Relaxed surfaces of CV2Ag6 (P-3m1)

Miller indices refer to the conventional cell with roughly a = 2.9 Å, c = 18.6 Å. A slab's termination, or an adsorbate's site, needn't be the most stable one. Unless it was free, the lattice is the bulk crystal's, which may come from another functional.

A (0001) slab (6 Ag, 1 C and 2 V atoms), relaxed in r2SCAN with the first 4 atoms held:
9
Lattice="2.9128 0 0 -1.4564 2.5225 0 0 0 30.8062" pbc="T T F"
Ag 0 1.682 6.056
Ag 1.456 0.841 8.402
Ag 0 0 10.769
Ag 0 1.682 13.145
V 1.456 0.841 15.45
C 0 0 16.522
V 0 1.682 17.595
Ag 1.456 0.841 19.89
Ag 0 0 22.23

A (0001) slab with O added as an adsorbate (42 Ag, 7 C, 1 O and 14 V atoms), relaxed in r2SCAN with the first 35 atoms held:
64
Lattice="-1.4564 7.5676 0 -7.282 2.5225 0 0 0 30.8062" pbc="T T F"
Ag 0 0 6.076
Ag -4.369 2.523 6.076
Ag -1.456 2.523 6.076
Ag -5.826 5.045 6.076
Ag -2.913 5.045 6.076
Ag -7.282 7.568 6.076
Ag -4.369 7.568 6.076
Ag -1.456 0.841 8.416
Ag -5.826 3.363 8.416
Ag -2.913 3.363 8.416
Ag -7.282 5.886 8.416
Ag -4.369 5.886 8.416
Ag -1.456 5.886 8.416
Ag -5.826 8.408 8.416
V -2.913 1.682 10.711
V -7.282 4.204 10.711
V -4.369 4.204 10.711
V -1.456 4.204 10.711
V -5.826 6.727 10.711
V -2.913 6.727 10.711
V -7.282 9.249 10.711
C 0 0 11.784
C -4.369 2.523 11.784
C -1.456 2.523 11.784
C -5.826 5.045 11.784
C -2.913 5.045 11.784
C -7.282 7.568 11.784
C -4.369 7.568 11.784
V -1.456 0.841 12.856
V -5.826 3.363 12.856
V -2.913 3.363 12.856
V -7.282 5.886 12.856
V -4.369 5.886 12.856
V -1.456 5.886 12.856
V -5.826 8.408 12.856
Ag -2.912 1.68 15.165
Ag -7.278 4.206 15.167
Ag -4.371 4.204 15.165
Ag -1.455 4.206 15.165
Ag -5.826 6.727 15.171
Ag -2.916 6.729 15.167
Ag -7.282 9.245 15.167
Ag 0 0 17.527
Ag -4.37 2.527 17.54
Ag -1.46 2.52 17.54
Ag -2.909 5.043 17.54
Ag -5.822 5.049 17.56
Ag -7.28 7.562 17.56
Ag -4.375 7.569 17.56
Ag -1.446 0.828 19.907
Ag -5.842 3.361 19.907
Ag -2.913 3.363 19.886
Ag -7.29 5.868 19.912
Ag -4.35 5.888 19.912
Ag -1.45 5.902 19.907
Ag -5.838 8.424 19.912
Ag -2.905 1.691 22.217
Ag -4.365 4.193 22.217
Ag -1.468 4.206 22.217
Ag -5.826 6.727 22.206
Ag -7.291 4.328 22.311
Ag -3.015 6.657 22.311
Ag -7.17 9.196 22.311
O 0 0 23.412

A (0001) slab with O added as an adsorbate (42 Ag, 7 C, 1 O and 14 V atoms), relaxed in r2SCAN with the first 28 atoms held:
64
Lattice="-1.4564 7.5676 0 -7.282 2.5225 0 0 0 30.8062" pbc="T T F"
Ag -2.913 1.682 6.056
Ag -7.282 4.204 6.056
Ag -4.369 4.204 6.056
Ag -1.456 4.204 6.056
Ag -5.826 6.727 6.056
Ag -2.913 6.727 6.056
Ag -7.282 9.249 6.056
Ag -1.456 0.841 8.402
Ag -5.826 3.363 8.402
Ag -2.913 3.363 8.402
Ag -7.282 5.886 8.402
Ag -4.369 5.886 8.402
Ag -1.456 5.886 8.402
Ag -5.826 8.408 8.402
Ag 0 0 10.769
Ag -4.369 2.523 10.769
Ag -1.456 2.523 10.769
Ag -5.826 5.045 10.769
Ag -2.913 5.045 10.769
Ag -7.282 7.568 10.769
Ag -4.369 7.568 10.769
Ag -2.913 1.682 13.145
Ag -7.282 4.204 13.145
Ag -4.369 4.204 13.145
Ag -1.456 4.204 13.145
Ag -5.826 6.727 13.145
Ag -2.913 6.727 13.145
Ag -7.282 9.249 13.145
V -1.451 0.84 15.449
V -2.914 3.369 15.449
V -5.829 8.404 15.449
V -5.827 3.368 15.457
V -7.277 5.885 15.457
V -4.373 5.883 15.457
V -1.456 5.886 15.456
C -7.279 2.522 16.526
C -4.367 2.519 16.516
C -1.46 2.523 16.516
C -5.826 5.045 16.541
C -2.914 5.048 16.526
C -7.284 7.565 16.526
C -4.367 7.571 16.516
V -2.913 1.682 17.584
V -7.292 4.204 17.599
V -4.364 4.196 17.599
V -1.462 4.199 17.594
V -5.821 6.735 17.599
V -2.914 6.734 17.594
V -7.275 9.247 17.594
Ag -1.459 0.851 19.897
Ag -5.814 3.349 19.895
Ag -2.92 3.356 19.897
Ag -7.3 5.884 19.895
Ag -4.362 5.903 19.895
Ag -1.456 5.886 19.876
Ag -5.816 8.406 19.897
Ag -5.826 5.045 22.186
Ag -2.903 5.043 22.206
Ag -7.285 7.577 22.206
Ag -1.463 7.56 22.206
Ag -4.481 2.581 22.306
Ag -1.35 2.59 22.306
Ag -4.364 7.442 22.306
O -2.913 1.682 23.405

A (0001) slab with O added as an adsorbate (42 Ag, 7 C, 1 O and 14 V atoms), relaxed in r2SCAN with the first 35 atoms held:
64
Lattice="-1.4564 7.5676 0 -7.282 2.5225 0 0 0 30.8062" pbc="T T F"
Ag 0 0 6.076
Ag -4.369 2.523 6.076
Ag -1.456 2.523 6.076
Ag -5.826 5.045 6.076
Ag -2.913 5.045 6.076
Ag -7.282 7.568 6.076
Ag -4.369 7.568 6.076
Ag -1.456 0.841 8.416
Ag -5.826 3.363 8.416
Ag -2.913 3.363 8.416
Ag -7.282 5.886 8.416
Ag -4.369 5.886 8.416
Ag -1.456 5.886 8.416
Ag -5.826 8.408 8.416
V -2.913 1.682 10.711
V -7.282 4.204 10.711
V -4.369 4.204 10.711
V -1.456 4.204 10.711
V -5.826 6.727 10.711
V -2.913 6.727 10.711
V -7.282 9.249 10.711
C 0 0 11.784
C -4.369 2.523 11.784
C -1.456 2.523 11.784
C -5.826 5.045 11.784
C -2.913 5.045 11.784
C -7.282 7.568 11.784
C -4.369 7.568 11.784
V -1.456 0.841 12.856
V -5.826 3.363 12.856
V -2.913 3.363 12.856
V -7.282 5.886 12.856
V -4.369 5.886 12.856
V -1.456 5.886 12.856
V -5.826 8.408 12.856
Ag -2.91 1.683 15.168
Ag -7.282 4.201 15.168
Ag -4.369 4.204 15.162
Ag -1.454 4.202 15.166
Ag -5.825 6.73 15.166
Ag -2.915 6.729 15.168
Ag -7.285 9.248 15.166
Ag -4.374 2.53 17.537
Ag -5.817 5.046 17.537
Ag -2.917 5.037 17.537
Ag -1.45 2.523 17.553
Ag -7.282 7.568 17.553
Ag -4.373 7.573 17.553
Ag -1.459 7.562 17.553
Ag -1.456 0.841 19.946
Ag -2.907 3.337 19.897
Ag -5.852 3.372 19.897
Ag -7.262 5.872 19.903
Ag -4.349 5.904 19.897
Ag -1.478 5.876 19.903
Ag -5.823 8.432 19.903
Ag -4.369 4.204 22.186
Ag -1.448 4.204 22.218
Ag -5.83 6.734 22.218
Ag -7.286 9.242 22.218
Ag -3.028 1.737 22.339
Ag -7.176 4.277 22.339
Ag -2.903 6.599 22.339
O -1.456 0.841 23.441
